Relaxed structures from a DFT study of CH3N(CH)CH2CH2N(CH3)CH3 adsorbed on Al/Co-terminated CoAl(110)

They can include metastable forms and reference structures, such as a clean host or a free molecule. Learned potentials proposed many of the starting structures, and made any amorphous part.

A slab (Al32C6Co32H14N2), relaxed in rev-vdW-DF2 with the first 32 atoms held:
86
Lattice="9.8332 0 0 -3.2777 9.2708 0 0 0 25" pbc="T T F"
Al 0 0 6
Co 2.458 0 6
Al 4.917 0 6
Co 7.375 0 6
Co -0.819 2.318 6
Al 1.639 2.318 6
Co 4.097 2.318 6
Al 6.555 2.318 6
Al -1.639 4.635 6
Co 0.819 4.635 6
Al 3.278 4.635 6
Co 5.736 4.635 6
Co -2.458 6.953 6
Al 0 6.953 6
Co 2.458 6.953 6
Al 4.917 6.953 6
Co 0.819 1.159 8.007
Al 3.278 1.159 8.007
Co 5.736 1.159 8.007
Al 8.194 1.159 8.007
Al 0 3.477 8.007
Co 2.458 3.477 8.007
Al 4.917 3.477 8.007
Co 7.375 3.477 8.007
Co -0.819 5.794 8.007
Al 1.639 5.794 8.007
Co 4.097 5.794 8.007
Al 6.555 5.794 8.007
Al -1.639 8.112 8.007
Co 0.819 8.112 8.007
Al 3.278 8.112 8.007
Co 5.736 8.112 8.007
Al 0.002 0.01 9.984
Co 2.444 0.008 10.014
Al 4.915 0.005 10.003
Co -0.81 2.308 10.015
Al 1.637 2.314 10.044
Co 4.081 2.323 9.993
Al 6.54 2.322 10.015
Al -1.634 4.635 10.002
Co 0.83 4.62 9.989
Co 5.717 4.651 10.007
Al 0.011 6.941 10.013
Co 2.482 6.944 10.007
Co 7.366 6.966 9.981
Co 4.106 9.264 9.982
Al 3.286 4.645 10.07
Al 4.91 6.947 10.074
Co 5.691 1.148 11.94
Co 7.372 3.512 11.931
Co -0.817 5.751 11.938
Co 0.865 8.122 11.932
Co 2.445 3.461 11.975
Al 6.585 5.823 12.038
Co 5.83 8.26 11.991
Co 0.769 1.065 12.076
Al 3.266 1.142 12.134
Al 8.072 1.218 12.069
Al -0.014 3.457 12.128
Al 4.92 3.454 12.078
Al 1.617 5.793 12.053
Al -1.53 8.026 12.059
Al 3.306 8.153 12.068
Co 4.126 5.823 12.216
C -3.185 9.075 13.444
H 0.471 1.021 13.616
H 6.663 6.619 14.328
N 4.149 5.944 14.58
H 4.277 8.049 14.587
H 2.267 4.978 14.677
H 2.188 6.766 14.686
N 6.732 8.66 14.736
H 5.877 4.705 14.826
H 4.315 3.862 14.881
C 2.745 5.892 15.055
C 4.723 7.208 15.138
C 6.253 7.317 15.081
C 4.841 4.78 15.18
H 1.207 1.09 15.41
C 0.976 0.073 15.753
H -1.35 8.81 15.922
H 6.699 7.043 16.048
H 2.718 5.888 16.164
H 4.397 7.288 16.195
H 4.829 4.855 16.288
H 0.421 0.129 16.701

A slab (Al32C6Co32H14N2), relaxed in rev-vdW-DF2 with the first 32 atoms held:
86
Lattice="9.8332 0 0 -3.2777 9.2708 0 0 0 25" pbc="T T F"
Al 0 0 6
Co 2.458 0 6
Al 4.917 0 6
Co 7.375 0 6
Co -0.819 2.318 6
Al 1.639 2.318 6
Co 4.097 2.318 6
Al 6.555 2.318 6
Al -1.639 4.635 6
Co 0.819 4.635 6
Al 3.278 4.635 6
Co 5.736 4.635 6
Co -2.458 6.953 6
Al 0 6.953 6
Co 2.458 6.953 6
Al 4.917 6.953 6
Co 0.819 1.159 8.007
Al 3.278 1.159 8.007
Co 5.736 1.159 8.007
Al 8.194 1.159 8.007
Al 0 3.477 8.007
Co 2.458 3.477 8.007
Al 4.917 3.477 8.007
Co 7.375 3.477 8.007
Co -0.819 5.794 8.007
Al 1.639 5.794 8.007
Co 4.097 5.794 8.007
Al 6.555 5.794 8.007
Al -1.639 8.112 8.007
Co 0.819 8.112 8.007
Al 3.278 8.112 8.007
Co 5.736 8.112 8.007
Co 2.474 0.004 10.018
Al 4.909 -0.001 10.028
Co 7.365 0.016 10.004
Al 1.651 2.312 10.009
Co 4.105 2.303 10.022
Al 6.555 2.327 9.99
Co 9.002 2.324 10.004
Al -1.636 4.636 9.998
Co 0.809 4.637 9.997
Al 3.271 4.641 10.013
Co 5.75 4.633 10.015
Co 7.376 6.937 10.002
Al -0.004 6.951 10.029
Co 2.451 6.959 10.002
Al 4.907 6.961 10.011
Al -3.267 9.261 10.008
Co 0.863 1.142 11.924
Co 2.456 3.463 11.93
Co 4.077 5.823 11.944
Co 5.737 8.101 11.937
Co 5.806 1.272 12.005
Co -0.861 5.724 11.974
Co 0.818 8.126 11.956
Al 8.284 1.105 12.112
Al 0.037 3.43 12.073
Co 7.334 3.409 12.065
Al 4.838 3.538 12.099
Al 1.627 5.788 12.136
Al 6.5 5.814 12.11
Al -1.641 8.095 12.107
Al 3.283 8.143 12.127
Al 3.31 1.179 12.476
H 8.027 4.697 12.934
C 6.582 2.272 13.337
H 5.59 0.402 14.702
H 1.037 1.309 14.669
N 6.562 2.22 14.678
N 3.138 1.149 14.845
H 1.894 2.859 14.843
H 7.971 3.74 14.943
H -1.095 8.545 14.952
H 0.674 8.454 14.989
H 4.212 2.924 15.083
C 1.866 1.815 15.188
C 5.635 1.298 15.336
C -0.191 9.031 15.343
C 4.228 1.906 15.508
C 7.193 3.23 15.522
H 6.458 3.984 15.859
H 6.06 1.018 16.313
H 1.7 1.783 16.284
H 7.638 2.748 16.407
H -0.227 9.019 16.451
H 3.977 1.996 16.585

A slab (Al32C6Co32H14N2), relaxed in rev-vdW-DF2 with the first 32 atoms held:
86
Lattice="9.8332 0 0 -3.2777 9.2708 0 0 0 25" pbc="T T F"
Al 0 0 6
Co 2.458 0 6
Al 4.917 0 6
Co 7.375 0 6
Co -0.819 2.318 6
Al 1.639 2.318 6
Co 4.097 2.318 6
Al 6.555 2.318 6
Al -1.639 4.635 6
Co 0.819 4.635 6
Al 3.278 4.635 6
Co 5.736 4.635 6
Co -2.458 6.953 6
Al 0 6.953 6
Co 2.458 6.953 6
Al 4.917 6.953 6
Co 0.819 1.159 8.007
Al 3.278 1.159 8.007
Co 5.736 1.159 8.007
Al 8.194 1.159 8.007
Al 0 3.477 8.007
Co 2.458 3.477 8.007
Al 4.917 3.477 8.007
Co 7.375 3.477 8.007
Co -0.819 5.794 8.007
Al 1.639 5.794 8.007
Co 4.097 5.794 8.007
Al 6.555 5.794 8.007
Al -1.639 8.112 8.007
Co 0.819 8.112 8.007
Al 3.278 8.112 8.007
Co 5.736 8.112 8.007
Co 7.367 0.011 10
Al 9.829 -0.001 9.999
Al 1.652 2.311 10.015
Co 4.108 2.314 9.996
Al 6.553 2.317 10.049
Co 8.998 2.328 10.013
Al -1.636 4.634 9.985
Al 3.279 4.637 9.999
Co 5.756 4.628 10.017
Co 0.82 4.653 10.007
Co -2.454 6.944 9.993
Co 2.444 6.945 10.013
Al 0.004 6.951 10.045
Al 4.9 6.963 10.022
Co -0.818 9.265 9.993
Al 1.637 9.266 10.014
Co 0.798 1.119 11.932
Co 2.497 3.514 11.925
Co 4.04 5.765 11.935
Co 5.737 8.163 11.937
Co 5.709 1.131 11.959
Al 0.112 3.42 12.037
Co -0.917 5.667 12.006
Co 0.829 8.126 11.958
Al 3.25 1.171 12.134
Al 8.179 1.174 12.126
Al 4.931 3.474 12.116
Co 7.436 3.574 12.068
Al 6.446 5.887 12.085
Al -1.639 8.091 12.089
Al 3.284 8.093 12.132
Al 1.577 5.792 12.371
C -1.609 4.724 13.46
H 7.592 3.606 13.609
H -0.765 6.879 14.312
H 2.39 3.592 14.604
H 3.704 5.578 14.739
N -1.456 4.992 14.784
H 0.656 3.617 14.984
N 1.613 5.514 14.998
C 1.626 4.064 15.241
C -0.824 6.243 15.207
H 2.958 7.138 15.165
C 2.931 6.056 15.362
H 7.433 3.235 15.459
C 7.759 4.208 15.85
C 0.573 6.163 15.822
H -1.489 6.733 15.941
H 0.871 7.212 15.978
H 1.852 3.849 16.307
H 6.883 4.739 16.262
H 3.157 5.872 16.434
H -1.351 4.038 16.663
H 0.552 5.686 16.827

A slab (Al32C6Co32H14N2), relaxed in rev-vdW-DF2 with the first 32 atoms held:
86
Lattice="9.8332 0 0 -3.2777 9.2708 0 0 0 25" pbc="T T F"
Al 0 0 6
Co 2.458 0 6
Al 4.917 0 6
Co 7.375 0 6
Co -0.819 2.318 6
Al 1.639 2.318 6
Co 4.097 2.318 6
Al 6.555 2.318 6
Al -1.639 4.635 6
Co 0.819 4.635 6
Al 3.278 4.635 6
Co 5.736 4.635 6
Co -2.458 6.953 6
Al 0 6.953 6
Co 2.458 6.953 6
Al 4.917 6.953 6
Co 0.819 1.159 8.007
Al 3.278 1.159 8.007
Co 5.736 1.159 8.007
Al 8.194 1.159 8.007
Al 0 3.477 8.007
Co 2.458 3.477 8.007
Al 4.917 3.477 8.007
Co 7.375 3.477 8.007
Co -0.819 5.794 8.007
Al 1.639 5.794 8.007
Co 4.097 5.794 8.007
Al 6.555 5.794 8.007
Al -1.639 8.112 8.007
Co 0.819 8.112 8.007
Al 3.278 8.112 8.007
Co 5.736 8.112 8.007
Co 2.469 0.002 10
Al 1.63 2.324 10.011
Co 4.107 2.311 10.011
Al 6.552 2.303 9.989
Co 8.997 2.326 10.006
Al -1.635 4.641 10.023
Co 0.807 4.639 10.004
Al 3.265 4.644 10.008
Co 5.746 4.619 9.999
Co -2.448 6.948 9.999
Al 0.008 6.959 10.028
Co 2.466 6.977 10.018
Al 4.922 6.951 10.012
Al -3.27 9.267 10.01
Al 1.642 9.27 10.001
Co 4.077 9.259 10.032
Co 0.83 1.164 11.939
Co 2.426 3.492 11.941
Co 4.087 5.814 11.922
Co 5.753 8.092 11.931
Co 7.289 3.36 12.003
Co -0.818 5.799 11.961
Co 0.878 8.181 11.962
Al 8.271 1.094 12.091
Al 3.241 1.209 12.097
Co 5.784 1.216 12.06
Al -0.029 3.464 12.137
Al 4.83 3.533 12.115
Al 1.642 5.816 12.107
Al 6.551 5.766 12.098
Al -1.623 8.123 12.136
Al 3.351 8.093 12.479
H 4.961 0.026 12.924
C 6.567 2.333 13.338
N 6.584 2.299 14.679
H 4.189 6.041 14.656
H 7.671 4.073 14.821
H 5.392 7.343 14.812
N 3.375 7.986 14.838
H 5.13 0.834 14.862
H 1.896 6.49 14.959
H 1.256 8.139 15.047
H 8.008 0.29 15.063
C 4.415 6.987 15.171
C 6.036 1.147 15.396
C 2.086 7.494 15.364
C 7.388 3.232 15.465
C 3.768 9.255 15.508
H 8.31 2.745 15.834
H 6.806 3.591 16.329
H 4.448 6.825 16.266
H 5.737 1.485 16.4
H 2.118 7.436 16.47
H 3.959 9.024 16.576

A slab (Al32C6Co32H14N2), relaxed in rev-vdW-DF2 with the first 32 atoms held:
86
Lattice="9.8332 0 0 -3.2777 9.2708 0 0 0 25" pbc="T T F"
Al 0 0 6
Co 2.458 0 6
Al 4.917 0 6
Co 7.375 0 6
Co -0.819 2.318 6
Al 1.639 2.318 6
Co 4.097 2.318 6
Al 6.555 2.318 6
Al -1.639 4.635 6
Co 0.819 4.635 6
Al 3.278 4.635 6
Co 5.736 4.635 6
Co -2.458 6.953 6
Al 0 6.953 6
Co 2.458 6.953 6
Al 4.917 6.953 6
Co 0.819 1.159 8.007
Al 3.278 1.159 8.007
Co 5.736 1.159 8.007
Al 8.194 1.159 8.007
Al 0 3.477 8.007
Co 2.458 3.477 8.007
Al 4.917 3.477 8.007
Co 7.375 3.477 8.007
Co -0.819 5.794 8.007
Al 1.639 5.794 8.007
Co 4.097 5.794 8.007
Al 6.555 5.794 8.007
Al -1.639 8.112 8.007
Co 0.819 8.112 8.007
Al 3.278 8.112 8.007
Co 5.736 8.112 8.007
Al 4.923 0.01 9.991
Co 7.366 0.006 10.013
Al 1.63 2.324 10.011
Co 4.118 2.326 10.031
Al 6.553 2.319 10.004
Co 9.004 2.314 9.998
Co 0.81 4.643 10.002
Al 3.273 4.638 10.008
Co 5.73 4.611 10.015
Al 8.19 4.63 10.02
Co -2.444 6.949 10.001
Al 4.927 6.94 10.016
Al 0.002 6.95 10.036
Co 2.449 6.967 10.004
Al -3.269 9.263 10.003
Co -0.803 9.265 9.999
Co 0.808 1.14 11.931
Co 2.456 3.505 11.929
Co 4.101 5.742 11.933
Co 5.783 8.101 11.938
Co 7.334 3.429 11.957
Co -0.826 5.773 11.963
Co 0.931 8.246 12.02
Co 5.698 1.078 12.063
Al 8.237 1.11 12.091
Al 3.195 1.218 12.074
Al -0.004 3.457 12.137
Al 1.642 5.823 12.124
Al 6.549 5.772 12.104
Al 3.382 8.037 12.123
Al -1.598 8.115 12.124
Al 4.857 3.449 12.457
H 6.656 2.197 12.86
C 4.843 0.084 13.373
H 0.232 7.615 14.596
N 4.678 0.079 14.706
H 6.711 2.333 14.713
H 4.678 5.435 14.722
N 4.861 3.326 14.802
H 2.835 3.88 14.857
H 6.347 4.832 14.908
H 3.108 2.135 14.992
C 5.303 4.676 15.216
C 3.489 3.117 15.303
C 5.831 2.347 15.368
C 0.69 8.247 15.364
C 5.35 0.938 15.697
H 1.397 7.64 15.959
H -0.087 8.648 16.036
H 6.246 0.4 16.069
H 6.175 2.731 16.35
H 5.226 4.782 16.316
H 3.455 3.203 16.407
H 4.656 0.995 16.551
